Relaxed structures from a DFT study of gaseous AlMe(NHMe); name: methyl(methylamido)aluminium

They can include metastable forms and fragments. An ion may have rearranged or come apart. Learned potentials proposed many of the starting structures.

The neutral form of AlMe(NHMe) (1 Al, 2 C, 7 H and 1 N atoms, doublet), relaxed in ωB97X-D3(BJ):
11
pbc="F F F"
Al 0.222 -1.115 1.076
C -1.441 -1.401 0.054
H -2.106 -0.539 0.18
H -1.985 -2.296 0.361
H -1.211 -1.49 -1.013
C 0.89 1.303 -0.39
N 1.19 0.315 0.639
H 1.664 1.342 -1.166
H 0.775 2.312 0.024
H -0.051 1.045 -0.883
H 2.053 0.525 1.118

The cation of AlMe(NHMe) (1 Al, 2 C, 7 H and 1 N atoms, charge +1, singlet), relaxed in ωB97X-D3(BJ):
11
pbc="F F F"
Al -0.595 -0.014 -0.427
C -2.49 0.146 -0.296
H -2.873 0.748 -1.124
H -2.956 -0.842 -0.327
H -2.756 0.635 0.645
C 2.061 -0.074 0.632
N 1.116 -0.146 -0.504
H 2.754 0.758 0.497
H 2.622 -1.005 0.719
H 1.52 0.084 1.568
H 1.597 -0.29 -1.384

The anion of AlMe(NHMe) (1 Al, 2 C, 7 H and 1 N atoms, charge -1, singlet), relaxed in ωB97X-D3(BJ):
11
pbc="F F F"
Al -0.842 -0.322 1.094
C -2.235 0.027 -0.378
H -2.293 1.11 -0.57
H -1.96 -0.459 -1.328
H -3.244 -0.308 -0.109
C 2.047 -0.05 0.444
N 0.659 -0.02 0.048
H 2.565 0.918 0.321
H 2.646 -0.802 -0.099
H 2.105 -0.306 1.508
H 0.552 0.211 -0.932
